Relaxed structures from a DFT study of the reaction O-H* + SiMe3(NMe2) → O-SiMe3* + HNMe2 (first ligand exchange) on hydroxylated wurtzite ZnO(10-10), with 3.0 terminal OH, 3.0 bridging OH and 3.0 H2O per nm²

They can include metastable forms and reference structures, such as a clean host or a free molecule. Learned potentials proposed many of the starting structures, and made any amorphous part.

A slab (C3H40O80SiZn64), relaxed in r2SCAN+rVV10 with the first 88 atoms held:
188
Lattice="12.9027 0 0 0 10.3924 0 0 0 32.5" pbc="T T F"
H 1.854 4.167 6.003
H 8.318 4.17 6.008
H 1.847 9.373 6
H 8.319 9.37 6.008
H 6.069 4.037 6.57
H 12.515 4.037 6.569
H 6.075 9.238 6.571
H 12.517 9.236 6.568
O 1.286 4.003 6.761
O 5.088 4.026 6.765
O 7.744 4.007 6.762
O 11.533 4.026 6.764
O 1.282 9.206 6.76
O 5.092 9.226 6.764
O 7.747 9.205 6.763
O 11.533 9.224 6.76
H 4.942 3.122 7.176
H 11.389 3.121 7.174
H 4.946 8.321 7.171
H 11.388 8.32 7.169
H 1.544 2.453 7.562
H 7.999 2.456 7.565
H 1.546 7.647 7.561
H 8.002 7.651 7.565
O 4.84 1.925 8.349
O 11.291 1.925 8.347
Zn 1.596 5.087 8.326
Zn 8.048 5.091 8.327
O 4.841 7.121 8.347
O 11.292 7.121 8.347
Zn 1.595 10.286 8.326
Zn 8.048 10.287 8.33
Zn 4.858 0.016 8.388
Zn 11.307 0.016 8.384
O 1.598 1.899 8.387
O 8.049 1.902 8.389
Zn 4.857 5.212 8.388
Zn 11.308 5.212 8.388
O 1.599 7.095 8.386
O 8.051 7.097 8.39
Zn 3.285 2.573 9.286
Zn 6.37 2.577 9.334
Zn 9.738 2.574 9.289
Zn 12.822 2.575 9.333
O 3.223 4.545 9.29
O 9.675 4.546 9.292
Zn 3.287 7.769 9.285
Zn 6.372 7.772 9.333
Zn 9.739 7.77 9.288
Zn 12.823 7.772 9.332
O 3.223 9.742 9.289
O 9.676 9.742 9.292
O 0.008 4.541 9.365
O 6.46 4.542 9.366
O 0.007 9.737 9.365
O 6.46 9.737 9.367
O 3.217 1.942 11.145
O 9.669 1.943 11.146
O 3.217 7.139 11.144
O 9.669 7.139 11.147
O 0 1.941 11.18
O 6.451 1.942 11.181
Zn 0.002 5.164 11.217
Zn 3.221 5.161 11.169
Zn 6.453 5.164 11.218
Zn 9.673 5.161 11.171
O 0 7.138 11.18
O 6.451 7.138 11.181
Zn 0.001 10.359 11.217
Zn 3.221 10.357 11.169
Zn 6.452 10.36 11.218
Zn 9.673 10.357 11.171
Zn 1.617 2.58 12.08
Zn 4.825 2.575 12.082
Zn 8.068 2.58 12.08
Zn 11.278 2.576 12.082
O 1.624 4.546 12.136
O 4.824 4.545 12.131
O 8.075 4.546 12.136
O 11.277 4.545 12.132
Zn 1.617 7.776 12.079
Zn 4.826 7.771 12.081
Zn 8.068 7.777 12.08
Zn 11.279 7.772 12.082
O 1.623 9.742 12.136
O 4.824 9.74 12.131
O 8.075 9.743 12.136
O 11.276 9.74 12.132
O 8.053 7.158 13.948
O 1.595 1.964 13.953
O 4.838 1.961 13.957
O 8.05 1.963 13.952
O 11.298 1.959 13.957
Zn 1.605 5.19 13.99
Zn 4.835 5.183 13.984
Zn 8.061 5.19 13.987
Zn 11.297 5.183 13.985
O 1.594 7.159 13.953
O 4.837 7.155 13.953
O 11.301 7.156 13.96
Zn 1.605 10.387 13.989
Zn 4.838 10.381 13.983
Zn 8.061 10.387 13.988
Zn 11.297 10.378 13.986
Zn 3.214 2.584 14.878
Zn 6.448 2.579 14.911
Zn 9.671 2.58 14.875
Zn 12.9 2.581 14.922
O 0.004 4.56 14.94
O 3.217 4.557 14.908
O 6.452 4.555 14.917
O 9.675 4.553 14.897
Zn 0.001 7.774 14.932
Zn 3.213 7.782 14.874
Zn 6.449 7.779 14.899
Zn 9.671 7.781 14.87
O 0.003 9.752 14.935
O 3.22 9.755 14.903
O 6.453 9.756 14.922
O 9.674 9.753 14.901
O 3.205 1.963 16.727
O 9.662 1.958 16.723
Zn 9.746 5.187 16.741
O 3.211 7.16 16.721
O 9.657 7.152 16.715
Zn 3.296 10.389 16.749
Zn 9.753 10.386 16.749
O 6.446 1.965 16.789
O 12.898 1.964 16.799
Zn 3.299 5.198 16.752
Zn 6.385 5.186 16.772
Zn 12.832 5.19 16.801
O 0.003 7.161 16.817
O 6.448 7.157 16.768
Zn 6.383 10.386 16.781
Zn 12.835 10.38 16.796
Zn 4.814 2.629 17.697
Zn 11.263 2.627 17.706
O 1.621 4.522 17.715
O 4.836 4.537 17.722
O 8.067 4.51 17.683
O 11.276 4.536 17.732
Zn 8.065 7.706 17.743
Zn 4.826 7.836 17.677
Zn 11.257 7.823 17.704
O 1.622 9.713 17.695
O 4.833 9.742 17.729
O 8.068 9.71 17.686
O 11.281 9.732 17.735
Zn 1.618 2.505 17.769
Zn 8.072 2.506 17.759
Zn 1.633 7.702 17.784
H 1.679 5.048 18.547
H 8.103 5.072 18.505
H 1.668 10.261 18.522
H 8.118 10.264 18.511
H 4.728 0.544 18.913
H 11.185 0.539 18.927
H 4.782 5.726 18.866
H 11.114 5.722 18.889
O 1.928 1.435 19.34
O 4.584 1.448 19.324
O 8.378 1.418 19.32
O 11.033 1.444 19.328
O 4.648 6.63 19.287
O 8.321 6.61 19.308
O 10.953 6.625 19.3
O 1.973 6.706 19.39
H 3.604 1.462 19.524
H 10.051 1.452 19.52
H 9.968 6.637 19.486
H 3.666 6.652 19.468
H 1.345 1.597 20.087
H 7.807 1.579 20.076
H 7.735 6.774 20.051
H 12.455 8.511 20.212
H 0.995 9.419 20.698
H 12.516 5.272 20.821
Si 1.409 6.988 20.914
C 0.374 8.548 20.93
H 1.11 4.612 21.504
C 0.454 5.488 21.483
H 3.472 8.102 21.75
H 12.835 8.72 21.915
H 3.523 6.371 22.08
C 2.867 7.245 22.058
H 0.054 5.619 22.492
H 2.529 7.43 23.081

A slab (C3H40O80SiZn64), relaxed in r2SCAN+rVV10 with the first 88 atoms held:
188
Lattice="12.9027 0 0 0 10.3924 0 0 0 32.5" pbc="T T F"
H 1.854 4.167 6.003
H 8.318 4.17 6.008
H 1.847 9.373 6
H 8.319 9.37 6.008
H 6.069 4.037 6.57
H 12.515 4.037 6.569
H 6.075 9.238 6.571
H 12.517 9.236 6.568
O 1.286 4.003 6.761
O 5.088 4.026 6.765
O 7.744 4.007 6.762
O 11.533 4.026 6.764
O 1.282 9.206 6.76
O 5.092 9.226 6.764
O 7.747 9.205 6.763
O 11.533 9.224 6.76
H 4.942 3.122 7.176
H 11.389 3.121 7.174
H 4.946 8.321 7.171
H 11.388 8.32 7.169
H 1.544 2.453 7.562
H 7.999 2.456 7.565
H 1.546 7.647 7.561
H 8.002 7.651 7.565
O 4.84 1.925 8.349
O 11.291 1.925 8.347
Zn 1.596 5.087 8.326
Zn 8.048 5.091 8.327
O 4.841 7.121 8.347
O 11.292 7.121 8.347
Zn 1.595 10.286 8.326
Zn 8.048 10.287 8.33
Zn 4.858 0.016 8.388
Zn 11.307 0.016 8.384
O 1.598 1.899 8.387
O 8.049 1.902 8.389
Zn 4.857 5.212 8.388
Zn 11.308 5.212 8.388
O 1.599 7.095 8.386
O 8.051 7.097 8.39
Zn 3.285 2.573 9.286
Zn 6.37 2.577 9.334
Zn 9.738 2.574 9.289
Zn 12.822 2.575 9.333
O 3.223 4.545 9.29
O 9.675 4.546 9.292
Zn 3.287 7.769 9.285
Zn 6.372 7.772 9.333
Zn 9.739 7.77 9.288
Zn 12.823 7.772 9.332
O 3.223 9.742 9.289
O 9.676 9.742 9.292
O 0.008 4.541 9.365
O 6.46 4.542 9.366
O 0.007 9.737 9.365
O 6.46 9.737 9.367
O 3.217 1.942 11.145
O 9.669 1.943 11.146
O 3.217 7.139 11.144
O 9.669 7.139 11.147
O 0 1.941 11.18
O 6.451 1.942 11.181
Zn 0.002 5.164 11.217
Zn 3.221 5.161 11.169
Zn 6.453 5.164 11.218
Zn 9.673 5.161 11.171
O 0 7.138 11.18
O 6.451 7.138 11.181
Zn 0.001 10.359 11.217
Zn 3.221 10.357 11.169
Zn 6.452 10.36 11.218
Zn 9.673 10.357 11.171
Zn 1.617 2.58 12.08
Zn 4.825 2.575 12.082
Zn 8.068 2.58 12.08
Zn 11.278 2.576 12.082
O 1.624 4.546 12.136
O 4.824 4.545 12.131
O 8.075 4.546 12.136
O 11.277 4.545 12.132
Zn 1.617 7.776 12.079
Zn 4.826 7.771 12.081
Zn 8.068 7.777 12.08
Zn 11.279 7.772 12.082
O 1.623 9.742 12.136
O 4.824 9.74 12.131
O 8.075 9.743 12.136
O 11.276 9.74 12.132
O 1.595 1.964 13.953
O 4.839 1.962 13.957
O 8.05 1.962 13.951
O 11.297 1.96 13.958
Zn 1.605 5.194 13.988
Zn 4.835 5.183 13.984
Zn 8.06 5.19 13.987
Zn 11.296 5.182 13.985
O 1.593 7.162 13.954
O 4.839 7.154 13.954
O 8.053 7.158 13.951
O 11.3 7.155 13.959
Zn 1.605 10.387 13.989
Zn 4.841 10.382 13.982
Zn 8.061 10.386 13.989
Zn 11.294 10.379 13.985
Zn 3.214 2.586 14.876
Zn 6.449 2.579 14.912
Zn 9.669 2.579 14.876
Zn 12.9 2.582 14.921
O 0.006 4.561 14.94
O 3.214 4.559 14.91
O 6.451 4.556 14.918
O 9.674 4.552 14.897
Zn 3.215 7.784 14.872
Zn 6.449 7.777 14.904
Zn 9.673 7.778 14.877
Zn 12.9 7.776 14.931
O 0.002 9.754 14.931
O 3.222 9.756 14.9
O 6.453 9.754 14.923
O 9.674 9.75 14.901
Zn 3.306 0.003 16.743
O 9.659 1.95 16.721
O 3.205 1.969 16.726
Zn 9.746 5.189 16.741
O 3.21 7.16 16.718
O 9.663 7.153 16.724
Zn 9.753 10.377 16.75
O 6.446 1.962 16.787
O 12.9 1.966 16.799
Zn 3.295 5.201 16.752
Zn 6.384 5.187 16.774
Zn 12.829 5.195 16.798
O 0.001 7.164 16.815
O 6.446 7.158 16.776
Zn 6.386 10.382 16.783
Zn 12.831 10.382 16.791
Zn 4.818 2.626 17.696
Zn 11.26 2.618 17.701
O 1.618 4.536 17.733
O 4.832 4.535 17.718
O 8.066 4.507 17.682
O 11.277 4.526 17.722
Zn 8.067 7.702 17.749
Zn 4.821 7.834 17.688
Zn 11.264 7.817 17.733
O 1.627 9.734 17.679
O 4.834 9.741 17.731
O 8.069 9.706 17.691
O 11.283 9.727 17.735
Zn 1.618 2.505 17.768
Zn 8.071 2.503 17.758
Zn 1.631 7.715 17.768
H 8.103 5.065 18.506
H 1.68 10.275 18.509
H 8.119 10.263 18.514
H 1.654 5.03 18.578
H 4.738 0.545 18.919
H 11.179 0.535 18.93
H 4.75 5.706 18.854
H 11.127 5.688 18.886
O 1.944 1.448 19.343
O 8.374 1.416 19.32
O 11.027 1.441 19.328
O 4.594 1.451 19.324
O 4.618 6.61 19.281
O 8.33 6.602 19.31
O 10.962 6.587 19.303
O 1.94 6.841 19.442
H 10.044 1.45 19.519
H 3.612 1.467 19.525
H 9.974 6.6 19.482
H 3.634 6.652 19.456
H 0.156 9.376 20.016
H 1.382 1.609 20.106
H 7.8 1.574 20.074
H 7.764 6.773 20.067
H 3.288 9.381 20.559
H 12.111 8.068 20.727
C 0.121 8.655 20.838
Si 1.637 7.56 20.896
C 3.101 8.642 21.345
H 4.019 8.064 21.478
H 0.042 9.233 21.763
H 0.568 5.565 21.894
H 2.301 5.586 22.234
C 1.407 6.211 22.166
H 2.916 9.195 22.27
H 1.208 6.616 23.161

A slab (C3H40O80SiZn64), relaxed in r2SCAN+rVV10 with the first 88 atoms held:
188
Lattice="12.9027 0 0 0 10.3924 0 0 0 32.5" pbc="T T F"
H 1.854 4.167 6.003
H 8.318 4.17 6.008
H 1.847 9.373 6
H 8.319 9.37 6.008
H 6.069 4.037 6.57
H 12.515 4.037 6.569
H 6.075 9.238 6.571
H 12.517 9.236 6.568
O 1.286 4.003 6.761
O 5.088 4.026 6.765
O 7.744 4.007 6.762
O 11.533 4.026 6.764
O 1.282 9.206 6.76
O 5.092 9.226 6.764
O 7.747 9.205 6.763
O 11.533 9.224 6.76
H 4.942 3.122 7.176
H 11.389 3.121 7.174
H 4.946 8.321 7.171
H 11.388 8.32 7.169
H 1.544 2.453 7.562
H 7.999 2.456 7.565
H 1.546 7.647 7.561
H 8.002 7.651 7.565
O 4.84 1.925 8.349
O 11.291 1.925 8.347
Zn 1.596 5.087 8.326
Zn 8.048 5.091 8.327
O 4.841 7.121 8.347
O 11.292 7.121 8.347
Zn 1.595 10.286 8.326
Zn 8.048 10.287 8.33
Zn 4.858 0.016 8.388
Zn 11.307 0.016 8.384
O 1.598 1.899 8.387
O 8.049 1.902 8.389
Zn 4.857 5.212 8.388
Zn 11.308 5.212 8.388
O 1.599 7.095 8.386
O 8.051 7.097 8.39
Zn 3.285 2.573 9.286
Zn 6.37 2.577 9.334
Zn 9.738 2.574 9.289
Zn 12.822 2.575 9.333
O 3.223 4.545 9.29
O 9.675 4.546 9.292
Zn 3.287 7.769 9.285
Zn 6.372 7.772 9.333
Zn 9.739 7.77 9.288
Zn 12.823 7.772 9.332
O 3.223 9.742 9.289
O 9.676 9.742 9.292
O 0.008 4.541 9.365
O 6.46 4.542 9.366
O 0.007 9.737 9.365
O 6.46 9.737 9.367
O 3.217 1.942 11.145
O 9.669 1.943 11.146
O 3.217 7.139 11.144
O 9.669 7.139 11.147
O 0 1.941 11.18
O 6.451 1.942 11.181
Zn 0.002 5.164 11.217
Zn 3.221 5.161 11.169
Zn 6.453 5.164 11.218
Zn 9.673 5.161 11.171
O 0 7.138 11.18
O 6.451 7.138 11.181
Zn 0.001 10.359 11.217
Zn 3.221 10.357 11.169
Zn 6.452 10.36 11.218
Zn 9.673 10.357 11.171
Zn 1.617 2.58 12.08
Zn 4.825 2.575 12.082
Zn 8.068 2.58 12.08
Zn 11.278 2.576 12.082
O 1.624 4.546 12.136
O 4.824 4.545 12.131
O 8.075 4.546 12.136
O 11.277 4.545 12.132
Zn 1.617 7.776 12.079
Zn 4.826 7.771 12.081
Zn 8.068 7.777 12.08
Zn 11.279 7.772 12.082
O 1.623 9.742 12.136
O 4.824 9.74 12.131
O 8.075 9.743 12.136
O 11.276 9.74 12.132
O 8.061 7.158 13.942
O 1.6 1.961 13.954
O 4.829 1.961 13.957
O 8.052 1.965 13.952
O 11.298 1.96 13.957
Zn 1.608 5.185 13.996
Zn 4.825 5.18 13.986
Zn 8.059 5.193 13.983
Zn 11.297 5.181 13.985
O 1.608 7.157 13.959
O 4.83 7.152 13.953
O 11.297 7.154 13.955
Zn 1.613 10.383 13.993
Zn 4.826 10.381 13.982
Zn 8.066 10.39 13.986
Zn 11.301 10.38 13.984
Zn 0.002 2.575 14.926
Zn 3.21 2.59 14.892
Zn 6.442 2.573 14.902
Zn 9.674 2.585 14.87
O 6.452 4.548 14.907
O -0.001 4.553 14.934
O 3.219 4.564 14.931
O 9.669 4.558 14.903
Zn 0.003 7.775 14.916
Zn 3.219 7.765 14.911
Zn 6.448 7.79 14.869
Zn 9.674 7.781 14.869
O 3.22 9.74 14.915
O 0.005 9.754 14.932
O 6.45 9.765 14.912
O 9.677 9.753 14.901
Zn 9.769 0.003 16.742
O 3.205 1.949 16.734
O 9.667 1.967 16.722
Zn 6.368 5.196 16.745
Zn 9.742 5.193 16.74
O 6.473 7.16 16.722
O 9.653 7.157 16.722
O 6.437 1.967 16.783
O 12.897 1.952 16.802
Zn 3.28 5.184 16.799
Zn 12.84 5.186 16.799
O 3.238 7.155 16.777
O 12.893 7.159 16.785
Zn 3.298 10.376 16.762
Zn 6.371 10.388 16.769
Zn 12.842 10.37 16.798
Zn 8.066 2.492 17.739
Zn 4.807 2.63 17.702
Zn 11.273 2.631 17.706
O 1.606 4.497 17.7
O 4.847 4.539 17.736
O 8.057 4.517 17.699
O 11.268 4.543 17.734
Zn 8.064 7.748 17.706
Zn 4.85 7.818 17.697
Zn 11.272 7.818 17.695
O 1.623 9.692 17.702
O 4.842 9.728 17.738
O 8.072 9.745 17.671
O 11.282 9.727 17.741
Zn 1.617 2.506 17.783
Zn 1.62 7.69 17.802
H 1.619 5.102 18.516
H 1.669 10.253 18.523
H 8.117 10.297 18.499
H 8.06 4.982 18.559
H 4.739 0.536 18.912
H 11.185 0.539 18.926
H 5.015 5.711 18.896
H 11.091 5.691 18.86
O 1.929 1.398 19.329
O 4.59 1.439 19.323
O 8.369 1.433 19.321
O 11.034 1.446 19.326
O 1.657 6.512 19.282
O 5.227 6.613 19.291
O 10.897 6.593 19.281
H 6.204 6.604 19.422
H 9.921 6.598 19.422
O 8.063 6.762 19.378
H 3.61 1.445 19.522
H 10.055 1.458 19.522
H 1.358 1.551 20.087
H 7.785 1.593 20.067
H 8.059 7.26 20.202
H 12.391 8.404 20.456
H 1.019 9.276 20.65
Si 1.381 6.827 20.864
C 0.424 8.434 21.019
H 12.377 5.253 21.065
H 3.582 7.845 21.398
H 1.001 4.469 21.497
C 0.422 5.393 21.587
H 3.602 6.118 21.72
C 2.989 7.019 21.797
H 0.174 8.653 22.061
H 0.205 5.539 22.648
H 2.807 7.215 22.858

A slab (C3H40O80SiZn64), relaxed in r2SCAN+rVV10 with the first 88 atoms held:
188
Lattice="12.9027 0 0 0 10.3924 0 0 0 32.5" pbc="T T F"
H 1.854 4.167 6.003
H 8.318 4.17 6.008
H 1.847 9.373 6
H 8.319 9.37 6.009
H 6.069 4.037 6.57
H 12.515 4.037 6.569
H 6.075 9.238 6.571
H 12.516 9.236 6.568
O 1.286 4.004 6.761
O 5.088 4.026 6.765
O 7.744 4.007 6.762
O 11.533 4.026 6.764
O 1.282 9.206 6.76
O 5.092 9.226 6.764
O 7.748 9.205 6.763
O 11.533 9.224 6.76
H 4.942 3.122 7.176
H 11.389 3.121 7.174
H 4.946 8.321 7.171
H 11.388 8.32 7.169
H 1.544 2.453 7.562
H 7.999 2.456 7.565
H 1.546 7.647 7.561
H 8.002 7.651 7.565
O 4.84 1.925 8.349
O 11.291 1.925 8.347
Zn 1.596 5.087 8.326
Zn 8.048 5.091 8.327
O 4.842 7.121 8.347
O 11.292 7.121 8.347
Zn 1.596 10.286 8.326
Zn 8.048 10.287 8.33
Zn 4.858 0.016 8.388
Zn 11.308 0.016 8.384
O 1.598 1.9 8.387
O 8.049 1.902 8.39
Zn 4.858 5.212 8.388
Zn 11.308 5.212 8.388
O 1.599 7.095 8.386
O 8.051 7.097 8.39
Zn 3.285 2.573 9.286
Zn 6.37 2.577 9.334
Zn 9.738 2.574 9.288
Zn 12.822 2.575 9.333
O 3.223 4.545 9.29
O 9.675 4.546 9.292
Zn 3.287 7.769 9.285
Zn 6.372 7.772 9.333
Zn 9.739 7.77 9.288
Zn 12.823 7.772 9.332
O 3.223 9.742 9.289
O 9.676 9.742 9.292
O 0.008 4.541 9.365
O 6.46 4.542 9.366
O 0.007 9.737 9.365
O 6.46 9.737 9.367
O 3.217 1.942 11.145
O 9.669 1.943 11.146
O 3.217 7.139 11.144
O 9.669 7.139 11.147
O 0 1.941 11.18
O 6.451 1.942 11.182
Zn 0.002 5.164 11.217
Zn 3.221 5.161 11.169
Zn 6.453 5.164 11.218
Zn 9.673 5.161 11.171
O 0 7.138 11.18
O 6.451 7.138 11.181
Zn 0.001 10.359 11.217
Zn 3.221 10.357 11.169
Zn 6.452 10.36 11.218
Zn 9.673 10.357 11.171
Zn 1.617 2.58 12.08
Zn 4.825 2.576 12.082
Zn 8.068 2.58 12.08
Zn 11.278 2.576 12.082
O 1.624 4.546 12.136
O 4.824 4.545 12.131
O 8.075 4.546 12.136
O 11.277 4.545 12.132
Zn 1.617 7.776 12.079
Zn 4.826 7.771 12.081
Zn 8.068 7.777 12.08
Zn 11.279 7.772 12.082
O 1.624 9.742 12.136
O 4.824 9.74 12.131
O 8.075 9.743 12.136
O 11.276 9.74 12.132
O 8.052 7.157 13.948
O 1.595 1.963 13.953
O 4.838 1.96 13.956
O 8.05 1.962 13.952
O 11.298 1.958 13.957
Zn 1.605 5.19 13.99
Zn 4.835 5.183 13.984
Zn 8.061 5.189 13.987
Zn 11.297 5.183 13.986
O 1.594 7.159 13.953
O 4.837 7.155 13.953
O 11.301 7.156 13.96
Zn 1.604 10.386 13.99
Zn 4.838 10.381 13.983
Zn 8.061 10.387 13.988
Zn 11.296 10.378 13.986
Zn 3.214 2.584 14.878
Zn 6.448 2.578 14.912
Zn 9.67 2.579 14.875
Zn 12.9 2.58 14.922
O 0.004 4.559 14.94
O 3.217 4.557 14.908
O 6.452 4.555 14.917
O 9.675 4.552 14.897
Zn 0.001 7.773 14.932
Zn 3.214 7.781 14.874
Zn 6.449 7.778 14.9
Zn 9.671 7.78 14.871
O 0.003 9.752 14.935
O 3.22 9.754 14.902
O 6.453 9.755 14.922
O 9.674 9.752 14.901
O 3.205 1.962 16.727
O 9.662 1.956 16.723
Zn 9.746 5.186 16.741
O 3.21 7.159 16.721
O 9.657 7.151 16.716
Zn 3.296 10.389 16.748
Zn 9.753 10.384 16.749
O 6.445 1.964 16.789
O 12.898 1.963 16.8
Zn 3.298 5.197 16.753
Zn 6.385 5.185 16.773
Zn 12.832 5.189 16.801
O 0.004 7.16 16.817
O 6.448 7.156 16.769
Zn 6.384 10.385 16.781
Zn 12.835 10.379 16.796
Zn 4.814 2.628 17.698
Zn 11.263 2.625 17.706
O 1.62 4.522 17.716
O 4.836 4.536 17.722
O 8.067 4.509 17.684
O 11.276 4.534 17.731
Zn 8.065 7.704 17.743
Zn 4.825 7.834 17.679
Zn 11.258 7.821 17.706
O 1.623 9.713 17.694
O 4.833 9.741 17.728
O 8.069 9.709 17.687
O 11.281 9.73 17.735
Zn 1.618 2.504 17.769
Zn 8.071 2.505 17.758
Zn 1.633 7.701 17.785
H 1.677 5.049 18.549
H 8.104 5.071 18.505
H 1.668 10.261 18.521
H 8.119 10.264 18.511
H 4.73 0.542 18.912
H 11.186 0.538 18.928
H 4.779 5.724 18.863
H 11.116 5.718 18.887
O 1.931 1.434 19.339
O 4.585 1.446 19.323
O 8.377 1.417 19.32
O 11.033 1.443 19.328
O 4.645 6.628 19.286
O 8.325 6.609 19.308
O 10.956 6.621 19.299
O 1.966 6.706 19.392
H 3.604 1.459 19.523
H 10.05 1.451 19.519
H 3.663 6.65 19.468
H 9.97 6.633 19.484
H 1.354 1.596 20.09
H 7.807 1.578 20.076
H 7.743 6.775 20.055
H 12.44 8.51 20.232
H 0.989 9.434 20.659
H 12.493 5.324 20.883
Si 1.415 7.008 20.917
C 0.379 8.565 20.926
H 1.1 4.631 21.503
C 0.46 5.518 21.513
H 3.488 8.128 21.72
H 12.866 8.758 21.919
C 2.884 7.277 22.046
H 3.538 6.403 22.075
H 0.103 5.649 22.538
H 2.554 7.479 23.068

A slab (C3H40O80SiZn64), relaxed in r2SCAN+rVV10 with the first 88 atoms held:
188
Lattice="12.9027 0 0 0 10.3924 0 0 0 32.5" pbc="T T F"
H 1.854 4.167 6.003
H 8.318 4.17 6.008
H 1.847 9.373 6
H 8.319 9.37 6.009
H 6.069 4.037 6.57
H 12.515 4.037 6.569
H 6.075 9.238 6.571
H 12.516 9.236 6.568
O 1.286 4.004 6.761
O 5.088 4.026 6.765
O 7.744 4.007 6.762
O 11.533 4.026 6.764
O 1.282 9.206 6.76
O 5.092 9.226 6.764
O 7.748 9.205 6.763
O 11.533 9.224 6.76
H 4.942 3.122 7.176
H 11.389 3.121 7.174
H 4.946 8.321 7.171
H 11.388 8.32 7.169
H 1.544 2.453 7.562
H 7.999 2.456 7.565
H 1.546 7.647 7.561
H 8.002 7.651 7.565
O 4.84 1.925 8.349
O 11.291 1.925 8.347
Zn 1.596 5.087 8.326
Zn 8.048 5.091 8.327
O 4.842 7.121 8.347
O 11.292 7.121 8.347
Zn 1.596 10.286 8.326
Zn 8.048 10.287 8.33
Zn 4.858 0.016 8.388
Zn 11.308 0.016 8.384
O 1.598 1.9 8.387
O 8.049 1.902 8.39
Zn 4.858 5.212 8.388
Zn 11.308 5.212 8.388
O 1.599 7.095 8.386
O 8.051 7.097 8.39
Zn 3.285 2.573 9.286
Zn 6.37 2.577 9.334
Zn 9.738 2.574 9.288
Zn 12.822 2.575 9.333
O 3.223 4.545 9.29
O 9.675 4.546 9.292
Zn 3.287 7.769 9.285
Zn 6.372 7.772 9.333
Zn 9.739 7.77 9.288
Zn 12.823 7.772 9.332
O 3.223 9.742 9.289
O 9.676 9.742 9.292
O 0.008 4.541 9.365
O 6.46 4.542 9.366
O 0.007 9.737 9.365
O 6.46 9.737 9.367
O 3.217 1.942 11.145
O 9.669 1.943 11.146
O 3.217 7.139 11.144
O 9.669 7.139 11.147
O 0 1.941 11.18
O 6.451 1.942 11.182
Zn 0.002 5.164 11.217
Zn 3.221 5.161 11.169
Zn 6.453 5.164 11.218
Zn 9.673 5.161 11.171
O 0 7.138 11.18
O 6.451 7.138 11.181
Zn 0.001 10.359 11.217
Zn 3.221 10.357 11.169
Zn 6.452 10.36 11.218
Zn 9.673 10.357 11.171
Zn 1.617 2.58 12.08
Zn 4.825 2.576 12.082
Zn 8.068 2.58 12.08
Zn 11.278 2.576 12.082
O 1.624 4.546 12.136
O 4.824 4.545 12.131
O 8.075 4.546 12.136
O 11.277 4.545 12.132
Zn 1.617 7.776 12.079
Zn 4.826 7.771 12.081
Zn 8.068 7.777 12.08
Zn 11.279 7.772 12.082
O 1.624 9.742 12.136
O 4.824 9.74 12.131
O 8.075 9.743 12.136
O 11.276 9.74 12.132
O 1.614 7.155 13.949
O 8.049 7.157 13.948
O 11.288 7.151 13.945
O 1.607 1.962 13.953
O 4.837 1.96 13.959
O 8.045 1.964 13.954
O 11.292 1.958 13.956
Zn 1.614 5.185 13.992
Zn 4.835 5.187 13.985
Zn 8.055 5.189 13.989
Zn 11.292 5.181 13.983
O 4.836 7.161 13.963
Zn 1.618 10.386 13.99
Zn 4.833 10.378 13.986
Zn 8.057 10.388 13.989
Zn 11.291 10.38 13.983
Zn 0.001 2.569 14.916
Zn 3.217 2.588 14.887
Zn 6.444 2.578 14.916
Zn 9.668 2.581 14.875
O 0.002 4.544 14.908
O 3.227 4.563 14.924
O 6.448 4.557 14.93
O 9.669 4.552 14.898
Zn 0 7.782 14.882
Zn 3.214 7.77 14.907
Zn 6.452 7.785 14.904
Zn 9.67 7.778 14.869
O 3.223 9.746 14.919
O 0.005 9.759 14.917
O 6.45 9.763 14.933
O 9.67 9.751 14.901
O 3.215 1.963 16.736
O 9.659 1.954 16.724
Zn 9.758 5.189 16.74
O 9.667 7.152 16.715
O 12.891 7.156 16.732
Zn 9.753 10.381 16.748
Zn 6.382 -0.001 16.793
O -0.001 1.946 16.79
O 6.437 1.975 16.802
Zn 3.266 5.185 16.783
Zn 6.388 5.199 16.779
Zn 12.847 5.186 16.764
O 3.211 7.157 16.772
O 6.465 7.169 16.776
Zn 3.293 10.388 16.764
Zn 12.842 10.367 16.784
Zn 4.81 2.644 17.709
Zn 11.273 2.624 17.689
O 1.607 4.503 17.687
O 8.069 4.515 17.687
O 11.291 4.532 17.714
Zn 4.827 7.842 17.682
Zn 11.287 7.82 17.666
O 1.621 9.684 17.701
O 8.067 9.709 17.696
O 11.285 9.73 17.729
Zn 1.614 2.52 17.771
Zn 8.074 2.508 17.759
O 4.836 4.564 17.761
Zn 1.595 7.673 17.794
Zn 8.084 7.701 17.756
O 4.833 9.749 17.754
H 1.553 5.141 18.498
H 8.145 5.067 18.509
H 1.663 10.242 18.523
H 8.121 10.267 18.518
H 4.83 5.649 18.803
H 11.182 0.535 18.904
H 4.728 0.562 18.916
H 11.243 5.715 18.861
O 4.861 6.588 19.249
O 1.931 1.414 19.323
O 8.371 1.425 19.327
O 11.037 1.439 19.316
O 4.574 1.46 19.338
O 1.477 6.475 19.272
O 8.482 6.617 19.308
O 11.123 6.618 19.292
H 3.585 1.464 19.515
H 10.058 1.452 19.513
H 10.142 6.64 19.493
H 0.644 6.563 19.747
H 1.36 1.576 20.08
H 7.79 1.583 20.076
H 7.974 6.786 20.104
H 6.981 8.425 20.647
H 5.412 9.207 20.594
Si 5.062 6.793 20.894
H 6.919 5.117 20.963
C 5.98 8.409 21.084
H 5.371 4.41 21.414
H 2.878 7.808 21.42
C 5.996 5.302 21.516
H 2.805 6.064 21.578
C 3.433 6.935 21.769
H 6.074 8.68 22.138
H 6.251 5.403 22.574
H 3.586 7.032 22.847
